Relaxed structures from a DFT study of P on Ge's site at the 90° Shockley partial in Ge (Fd-3m)

They can include metastable forms and reference structures, such as a clean host or a free molecule. Learned potentials proposed many of the starting structures, and made any amorphous part.

The defect in the dipole's cell (Ge575P, charge -1), relaxed in r2SCAN:
576
Lattice="19.6782 -19.7375 0.0104 21.9969 19.7375 -0.0297 0 0 16.0607" pbc="T T T"
Ge 20.501 -16.861 0.035
Ge 22.782 -16.025 0.026
Ge 15.724 -13.587 0.028
Ge 22.69 -13.569 0.018
Ge 18.044 -12.752 0.028
Ge 24.968 -12.704 0.011
Ge 11.008 -10.308 0.023
Ge 18.015 -10.281 0.017
Ge 24.936 -10.265 0.004
Ge 13.344 -9.461 0.002
Ge 20.338 -9.458 0.012
Ge 20.37 -6.993 0.009
Ge 15.73 -6.162 0.006
Ge 22.695 -6.167 0.001
Ge 29.545 -6.227 0.001
Ge 8.613 -6.147 0.014
Ge 29.549 -3.799 -0.011
Ge 8.53 -3.67 0.004
Ge 15.833 -3.691 0.004
Ge 22.802 -3.703 -0.002
Ge 3.83 -2.879 0.029
Ge 18.205 -2.879 0
Ge 18.524 -0.426 0.006
Ge 38.286 -0.449 0.048
Ge 35.938 0.318 0.002
Ge 7.675 2.916 0.002
Ge 21.153 2.872 -0.005
Ge 14.36 3.022 0.017
Ge 30.629 3.57 0.03
Ge 23.501 3.701 -0.008
Ge 37.809 3.678 0.022
Ge 16.662 3.769 0
Ge 30.651 6.075 0.01
Ge 16.721 6.206 0.001
Ge 23.61 6.163 -0.007
Ge 33.001 6.921 0.001
Ge 19.025 7.015 -0.007
Ge 25.953 6.971 -0.004
Ge 25.983 9.441 -0.004
Ge 19.044 9.464 -0.003
Ge 14.455 10.264 0.015
Ge 21.35 10.283 -0.01
Ge 28.317 10.257 0.009
Ge 14.423 12.697 0.043
Ge 21.314 12.739 -0.008
Ge 28.29 12.736 -0.001
Ge 16.702 13.541 -0.007
Ge 23.62 13.563 -0.008
Ge 23.524 16.023 -0.004
Ge 18.893 16.831 0.004
Ge 31.836 -3.021 0.094
Ge 3.503 -0.415 0.098
Ge 1.136 0.411 0.056
Ge 7.956 0.447 0.08
Ge 35.496 2.788 0.053
Ge 13.925 0.644 0.276
Ge 32.48 -0.716 0.547
Ge 11.608 0.65 1.312
P 34.642 -0.581 1.769
Ge 11.045 3.003 1.845
Ge 12.198 -6.086 1.948
Ge 12.234 -3.58 1.88
Ge 28.844 -0.46 1.93
Ge 24.346 0.403 1.928
Ge 8.718 7.07 1.938
Ge 17.043 -16.869 2.05
Ge 19.335 -16.022 2.043
Ge 19.233 -13.565 2.032
Ge 26.126 -13.528 2.003
Ge 14.504 -12.806 2.035
Ge 21.535 -12.737 2.024
Ge 14.501 -10.307 2.019
Ge 21.5 -10.279 2.017
Ge 28.377 -10.245 1.979
Ge 16.839 -9.469 2.027
Ge 30.692 -9.484 1.996
Ge 9.84 -9.443 2.03
Ge 23.802 -9.443 2.013
Ge 30.682 -7.064 1.996
Ge 16.874 -6.987 2.025
Ge 23.829 -6.991 2.009
Ge 9.844 -6.932 2.017
Ge 19.218 -6.172 2.018
Ge 26.138 -6.173 1.996
Ge 5.034 -3.69 2.042
Ge 19.326 -3.704 2.018
Ge 26.232 -3.718 1.996
Ge 21.675 -2.875 2.004
Ge 28.545 -2.92 2.018
Ge 35.151 -2.906 1.962
Ge 7.357 -2.828 2.049
Ge 14.678 -2.817 1.989
Ge 21.971 -0.42 1.984
Ge 17.493 0.425 2.035
Ge 39.383 0.406 2.048
Ge 4.266 2.884 2.026
Ge 17.72 2.883 2.011
Ge 24.66 2.858 1.985
Ge 27.056 3.639 1.979
Ge 20.041 3.71 2.005
Ge 6.511 3.767 1.988
Ge 13.273 3.902 1.997
Ge 34.162 6.036 2.008
Ge 27.131 6.122 1.99
Ge 20.145 6.169 2.001
Ge 13.299 6.307 2.007
Ge 29.494 6.915 2.032
Ge 15.608 7.042 2.008
Ge 22.466 6.996 1.999
Ge 29.507 9.42 2.014
Ge 15.609 9.47 2.017
Ge 22.499 9.458 2.002
Ge 17.898 10.295 2.002
Ge 24.822 10.279 2.001
Ge 17.859 12.742 2.001
Ge 24.795 12.746 2.003
Ge 20.154 13.555 2.001
Ge 27.117 13.578 2.006
Ge 20.056 16.002 2.006
Ge 22.334 16.846 2.002
Ge 22.028 19.308 2.023
Ge 32.97 -6.251 2.084
Ge 32.91 -3.82 2.118
Ge 15.179 -0.385 2.085
Ge 4.678 0.433 2.104
Ge 31.725 2.733 2.1
Ge 34.175 3.513 2.051
Ge 7.091 -0.355 2.206
Ge 31.164 0.304 2.355
Ge 11.743 -0.357 3.615
Ge 35.919 0.31 3.797
Ge 11.13 -2.766 3.914
Ge 27.685 0.37 3.906
Ge 9.889 3.856 3.867
Ge 9.875 6.28 3.922
Ge 20.513 -16.857 4.05
Ge 22.791 -16.014 4.044
Ge 15.733 -13.595 4.035
Ge 22.692 -13.563 4.032
Ge 18.05 -12.754 4.037
Ge 24.978 -12.73 4.021
Ge 11.006 -10.309 4.034
Ge 18.022 -10.287 4.029
Ge 24.938 -10.287 4.016
Ge 20.342 -9.461 4.024
Ge 27.23 -9.466 3.995
Ge 13.335 -9.434 4.016
Ge 20.375 -7 4.02
Ge 27.231 -7.04 4.002
Ge 13.351 -6.928 3.991
Ge 29.541 -6.306 4.003
Ge 22.693 -6.167 4.015
Ge 8.682 -6.059 4.035
Ge 15.712 -6.133 4.03
Ge 29.564 -3.902 4.009
Ge 22.799 -3.71 4.008
Ge 36.317 -3.686 4.002
Ge 15.788 -3.65 4.036
Ge 8.67 -3.537 4.029
Ge 3.802 -2.888 4.04
Ge 18.182 -2.864 4.027
Ge 25.12 -2.886 3.998
Ge 25.365 -0.431 3.97
Ge 1.158 0.417 4.038
Ge 20.873 0.417 4.025
Ge 28.169 2.802 4.022
Ge 35.505 2.774 4.019
Ge 14.295 2.91 3.98
Ge 21.166 2.873 4.008
Ge 7.625 3.015 4.022
Ge 16.607 3.716 4.014
Ge 23.516 3.698 3.994
Ge 37.807 3.674 4.016
Ge 16.698 6.17 4.014
Ge 23.622 6.166 4
Ge 33.001 6.918 4.019
Ge 19.007 6.993 4.006
Ge 25.969 6.977 3.995
Ge 12.162 7.079 4.012
Ge 19.033 9.447 4.004
Ge 12.155 9.499 4.015
Ge 26.002 9.457 4.002
Ge 14.467 10.263 4.029
Ge 21.339 10.273 4.009
Ge 28.342 10.291 4.013
Ge 21.305 12.729 4.011
Ge 28.337 12.788 4.008
Ge 16.706 13.588 3.995
Ge 23.609 13.553 4.009
Ge 23.505 16.011 4.011
Ge 18.923 16.857 4.012
Ge 3.484 -0.423 4.053
Ge 18.501 -0.41 4.082
Ge 38.295 -0.434 4.06
Ge 14.038 0.447 4.064
Ge 30.615 3.557 4.129
Ge 30.649 6.066 4.069
Ge 14.449 12.689 4.057
Ge 31.793 -3.006 4.167
Ge 8.056 0.627 4.31
Ge 31.264 -0.649 4.681
Ge 10.365 0.642 5.351
Ge 28.937 -0.64 5.727
Ge 34.953 -0.419 5.919
Ge 10.925 2.984 5.875
Ge 19.231 -13.569 6.047
Ge 26.125 -13.512 6.043
Ge 14.554 -12.748 6.037
Ge 21.533 -12.742 6.042
Ge 14.527 -10.269 6.022
Ge 21.493 -10.285 6.035
Ge 28.386 -10.256 5.997
Ge 23.796 -9.457 6.023
Ge 30.685 -9.455 6.031
Ge 9.837 -9.447 6.042
Ge 16.859 -9.45 6.032
Ge 16.889 -6.98 6.026
Ge 23.816 -7.009 6.022
Ge 30.681 -7.034 6.034
Ge 9.843 -6.941 6.039
Ge 19.23 -6.168 6.025
Ge 26.121 -6.202 6.01
Ge 12.191 -6.093 6.014
Ge 26.182 -3.766 6.01
Ge 5.017 -3.711 6.037
Ge 19.34 -3.706 6.022
Ge 12.22 -3.589 5.989
Ge 28.484 -3.016 5.989
Ge 21.686 -2.874 6.016
Ge 35.179 -2.886 6.023
Ge 7.319 -2.825 6.027
Ge 21.986 -0.42 6.024
Ge 24.322 0.421 5.995
Ge 39.453 0.424 6.024
Ge 4.272 2.896 6.042
Ge 17.706 2.876 6.023
Ge 24.637 2.874 6.012
Ge 13.235 3.747 5.997
Ge 20.036 3.702 6.012
Ge 27.011 3.68 6.006
Ge 34.32 3.663 6.033
Ge 34.231 6.136 6.024
Ge 13.269 6.194 6.003
Ge 20.142 6.165 6.012
Ge 27.112 6.151 6.014
Ge 8.733 7.048 5.957
Ge 15.575 6.999 6.021
Ge 22.468 6.985 6.009
Ge 29.469 6.954 6.043
Ge 15.593 9.441 6.033
Ge 22.498 9.448 6.013
Ge 29.498 9.445 6.028
Ge 17.889 10.276 6.005
Ge 24.821 10.265 6.012
Ge 17.857 12.727 5.994
Ge 24.79 12.732 6.013
Ge 20.151 13.558 6.018
Ge 27.108 13.56 6.015
Ge 20.06 16.011 6.02
Ge 22.345 16.852 6.022
Ge 22.108 19.322 6.048
Ge 17.03 -16.864 6.061
Ge 19.329 -16.027 6.059
Ge 32.98 -6.255 6.074
Ge 32.967 -3.833 6.121
Ge 14.631 -2.815 6.069
Ge 6.81 -0.386 6.139
Ge 4.506 0.427 6.089
Ge 17.322 0.431 6.092
Ge 31.996 2.796 6.122
Ge 6.521 3.791 6.051
Ge 14.896 -0.346 6.203
Ge 32.659 0.391 6.38
Ge 10.231 -0.39 7.628
Ge 27.938 0.342 7.821
Ge 10.852 -2.803 7.922
Ge 25.514 -0.433 7.942
Ge 36.046 0.38 7.934
Ge 9.89 3.842 7.916
Ge 22.7 -13.56 8.049
Ge 24.977 -12.693 8.043
Ge 18.021 -10.272 8.047
Ge 24.948 -10.251 8.034
Ge 13.343 -9.458 8.031
Ge 20.342 -9.452 8.042
Ge 27.249 -9.432 8.005
Ge 13.376 -6.969 8.006
Ge 20.372 -6.989 8.039
Ge 27.268 -6.992 8.018
Ge 15.729 -6.16 8.035
Ge 22.696 -6.164 8.031
Ge 29.574 -6.189 8.035
Ge 8.613 -6.146 8.046
Ge 36.323 -3.782 8.002
Ge 8.529 -3.67 8.036
Ge 15.832 -3.69 8.034
Ge 22.801 -3.702 8.028
Ge 29.61 -3.743 8.035
Ge 18.203 -2.878 8.029
Ge 25.132 -2.877 8.014
Ge 18.523 -0.425 8.035
Ge 38.357 -0.427 8.017
Ge 20.857 0.42 8.011
Ge 28.211 2.809 7.974
Ge 35.526 2.817 8.046
Ge 7.674 2.915 8.034
Ge 21.151 2.874 8.024
Ge 14.36 3.022 8.045
Ge 23.499 3.702 8.02
Ge 37.829 3.704 8.045
Ge 16.662 3.769 8.028
Ge 30.651 6.084 8.037
Ge 16.721 6.207 8.028
Ge 23.609 6.164 8.022
Ge 9.866 6.264 7.966
Ge 32.999 6.933 8.025
Ge 12.165 7.04 8.005
Ge 19.024 7.019 8.019
Ge 25.952 6.971 8.024
Ge 25.982 9.442 8.026
Ge 12.159 9.46 8.009
Ge 19.042 9.471 8.019
Ge 14.458 10.26 8.043
Ge 21.351 10.284 8.022
Ge 28.315 10.259 8.037
Ge 21.315 12.739 8.025
Ge 28.289 12.737 8.028
Ge 16.718 13.521 8.008
Ge 23.621 13.563 8.024
Ge 23.525 16.023 8.028
Ge 18.898 16.841 8.023
Ge 20.514 -16.856 8.069
Ge 22.793 -16.017 8.06
Ge 15.736 -13.568 8.055
Ge 18.055 -12.74 8.054
Ge 11.006 -10.299 8.054
Ge 3.833 -2.88 8.064
Ge 1.182 0.42 8.112
Ge 7.952 0.445 8.116
Ge 30.626 3.58 8.053
Ge 14.433 12.692 8.072
Ge 31.922 -2.979 8.156
Ge 3.531 -0.415 8.152
Ge 13.927 0.643 8.305
Ge 32.495 -0.635 8.659
Ge 11.608 0.649 9.34
Ge 34.788 -0.62 9.763
Ge 12.234 -3.578 9.91
Ge 11.045 3.002 9.875
Ge 26.127 -13.529 10.035
Ge 14.5 -10.302 10.048
Ge 21.501 -10.277 10.046
Ge 28.376 -10.249 10.009
Ge 30.689 -9.494 10.025
Ge 23.804 -9.441 10.043
Ge 30.681 -7.075 10.026
Ge 23.83 -6.989 10.038
Ge 9.845 -6.93 10.049
Ge 19.216 -6.171 10.048
Ge 26.14 -6.169 10.025
Ge 12.198 -6.084 9.979
Ge 19.322 -3.703 10.047
Ge 26.232 -3.716 10.023
Ge 35.215 -3.011 10.028
Ge 21.669 -2.874 10.032
Ge 14.679 -2.816 10.019
Ge 21.965 -0.419 10.013
Ge 28.794 -0.446 9.958
Ge 24.338 0.406 9.955
Ge 17.72 2.885 10.041
Ge 24.657 2.859 10.014
Ge 34.172 3.523 10.041
Ge 27.051 3.642 10.007
Ge 20.041 3.713 10.034
Ge 6.513 3.766 10.021
Ge 13.274 3.9 10.027
Ge 34.159 6.045 10.029
Ge 27.129 6.124 10.02
Ge 20.143 6.174 10.03
Ge 13.3 6.305 10.037
Ge 15.61 7.038 10.037
Ge 22.466 6.996 10.03
Ge 8.717 7.067 9.969
Ge 29.506 9.426 10.042
Ge 15.611 9.465 10.046
Ge 22.497 9.458 10.033
Ge 17.902 10.289 10.032
Ge 24.821 10.278 10.032
Ge 17.862 12.732 10.03
Ge 24.795 12.746 10.036
Ge 20.151 13.56 10.033
Ge 27.117 13.577 10.039
Ge 20.049 16.01 10.031
Ge 22.331 16.848 10.033
Ge 17.046 -16.857 10.074
Ge 19.34 -16.018 10.073
Ge 19.234 -13.561 10.061
Ge 14.503 -12.799 10.059
Ge 21.537 -12.735 10.054
Ge 16.838 -9.466 10.056
Ge 9.839 -9.44 10.062
Ge 16.872 -6.986 10.055
Ge 32.968 -6.279 10.115
Ge 5.035 -3.691 10.075
Ge 28.544 -2.91 10.05
Ge 7.357 -2.828 10.082
Ge 15.181 -0.384 10.115
Ge 17.495 0.427 10.065
Ge 39.369 0.416 10.056
Ge 31.706 2.758 10.129
Ge 4.269 2.884 10.062
Ge 29.491 6.923 10.059
Ge 22.022 19.311 10.055
Ge 32.952 -3.857 10.166
Ge 7.098 -0.357 10.25
Ge 4.69 0.434 10.152
Ge 31.092 0.346 10.375
Ge 11.744 -0.356 11.645
Ge 11.131 -2.765 11.945
Ge 35.759 0.346 11.891
Ge 9.891 3.853 11.898
Ge 24.935 -10.289 12.046
Ge 27.227 -9.469 12.025
Ge 13.334 -9.434 12.047
Ge 20.372 -7.002 12.049
Ge 27.228 -7.042 12.031
Ge 13.351 -6.928 12.021
Ge 29.537 -6.311 12.029
Ge 22.69 -6.169 12.043
Ge 29.562 -3.906 12.033
Ge 22.792 -3.711 12.033
Ge 25.111 -2.886 12.022
Ge 25.348 -0.429 12.001
Ge 38.171 -0.439 12.005
Ge 27.664 0.375 11.951
Ge 35.484 2.817 12.028
Ge 14.296 2.911 12.012
Ge 21.165 2.875 12.038
Ge 16.608 3.716 12.045
Ge 23.516 3.697 12.025
Ge 37.805 3.679 12.04
Ge 16.699 6.17 12.045
Ge 23.622 6.165 12.031
Ge 9.874 6.275 11.952
Ge 33 6.912 12.05
Ge 19.007 6.994 12.04
Ge 25.968 6.976 12.027
Ge 12.161 7.072 12.041
Ge 19.031 9.448 12.04
Ge 12.151 9.489 12.044
Ge 26.002 9.456 12.033
Ge 21.338 10.274 12.042
Ge 28.342 10.29 12.044
Ge 21.301 12.732 12.042
Ge 28.339 12.787 12.04
Ge 16.711 13.531 12.047
Ge 23.606 13.555 12.041
Ge 23.5 16.013 12.041
Ge 18.892 16.847 12.039
Ge 20.508 -16.857 12.082
Ge 22.788 -16.016 12.076
Ge 15.724 -13.59 12.063
Ge 22.688 -13.565 12.063
Ge 18.044 -12.755 12.065
Ge 24.975 -12.733 12.052
Ge 11.007 -10.313 12.064
Ge 18.018 -10.288 12.058
Ge 20.339 -9.464 12.053
Ge 8.684 -6.06 12.068
Ge 15.712 -6.133 12.061
Ge 36.319 -3.766 12.065
Ge 15.788 -3.65 12.066
Ge 8.671 -3.538 12.061
Ge 3.799 -2.888 12.073
Ge 18.182 -2.863 12.058
Ge 3.468 -0.424 12.09
Ge 18.501 -0.409 12.113
Ge 1.13 0.416 12.08
Ge 14.039 0.447 12.094
Ge 20.873 0.419 12.058
Ge 28.159 2.808 12.052
Ge 7.627 3.012 12.055
Ge 30.641 6.08 12.097
Ge 14.464 10.244 12.061
Ge 14.444 12.664 12.089
Ge 31.793 -3.012 12.181
Ge 30.597 3.58 12.158
Ge 8.069 0.626 12.345
Ge 31.228 -0.654 12.663
Ge 10.372 0.643 13.386
Ge 28.926 -0.657 13.754
Ge 10.929 2.986 13.907
Ge 28.38 -10.264 14.027
Ge 26.113 -6.21 14.039
Ge 12.192 -6.094 14.045
Ge 26.164 -3.773 14.033
Ge 12.221 -3.59 14.019
Ge 28.462 -3.031 14.007
Ge 21.687 -2.875 14.046
Ge 35.146 -2.916 14.047
Ge 34.858 -0.456 14.013
Ge 24.322 0.42 14.034
Ge 39.298 0.399 14.045
Ge 24.637 2.873 14.044
Ge 13.237 3.748 14.029
Ge 20.037 3.702 14.044
Ge 27.011 3.68 14.043
Ge 13.27 6.194 14.034
Ge 20.142 6.164 14.045
Ge 27.112 6.15 14.046
Ge 8.73 7.042 13.986
Ge 22.468 6.984 14.041
Ge 22.498 9.447 14.044
Ge 24.822 10.264 14.043
Ge 24.789 12.731 14.043
Ge 20.143 13.56 14.049
Ge 27.108 13.559 14.046
Ge 17.005 -16.871 14.089
Ge 19.312 -16.038 14.087
Ge 19.217 -13.577 14.078
Ge 26.122 -13.516 14.073
Ge 14.549 -12.753 14.072
Ge 21.522 -12.75 14.072
Ge 14.524 -10.273 14.052
Ge 21.486 -10.292 14.065
Ge 9.839 -9.452 14.073
Ge 16.857 -9.453 14.064
Ge 23.789 -9.464 14.053
Ge 30.679 -9.466 14.058
Ge 16.888 -6.982 14.057
Ge 23.808 -7.016 14.051
Ge 30.669 -7.048 14.061
Ge 9.845 -6.945 14.07
Ge 32.968 -6.273 14.097
Ge 19.23 -6.17 14.056
Ge 32.933 -3.858 14.148
Ge 5.017 -3.712 14.067
Ge 19.34 -3.707 14.052
Ge 7.319 -2.825 14.057
Ge 14.633 -2.815 14.1
Ge 21.987 -0.421 14.057
Ge 4.507 0.428 14.115
Ge 17.322 0.431 14.123
Ge 31.972 2.798 14.137
Ge 4.271 2.895 14.071
Ge 17.706 2.876 14.055
Ge 34.306 3.64 14.077
Ge 6.521 3.788 14.08
Ge 34.229 6.122 14.057
Ge 15.576 6.997 14.054
Ge 29.468 6.955 14.079
Ge 15.592 9.437 14.069
Ge 29.498 9.444 14.06
Ge 17.889 10.267 14.051
Ge 17.856 12.714 14.051
Ge 20.05 16.017 14.05
Ge 22.333 16.852 14.052
Ge 22.008 19.317 14.057
Ge 6.811 -0.386 14.166
Ge 14.896 -0.346 14.234
Ge 32.56 0.385 14.387
Ge 10.235 -0.39 15.66
Ge 27.958 0.333 15.861
Ge 9.891 3.843 15.946
Ge 27.234 -9.452 16.035
Ge 13.376 -6.971 16.036
Ge 27.245 -7.019 16.047
Ge 36.304 -3.75 16.037
Ge 25.134 -2.879 16.045
Ge 10.853 -2.804 15.952
Ge 25.527 -0.435 15.977
Ge 20.858 0.419 16.044
Ge 28.213 2.803 16.007
Ge 9.866 6.265 15.997
Ge 12.164 7.041 16.036
Ge 12.157 9.462 16.041
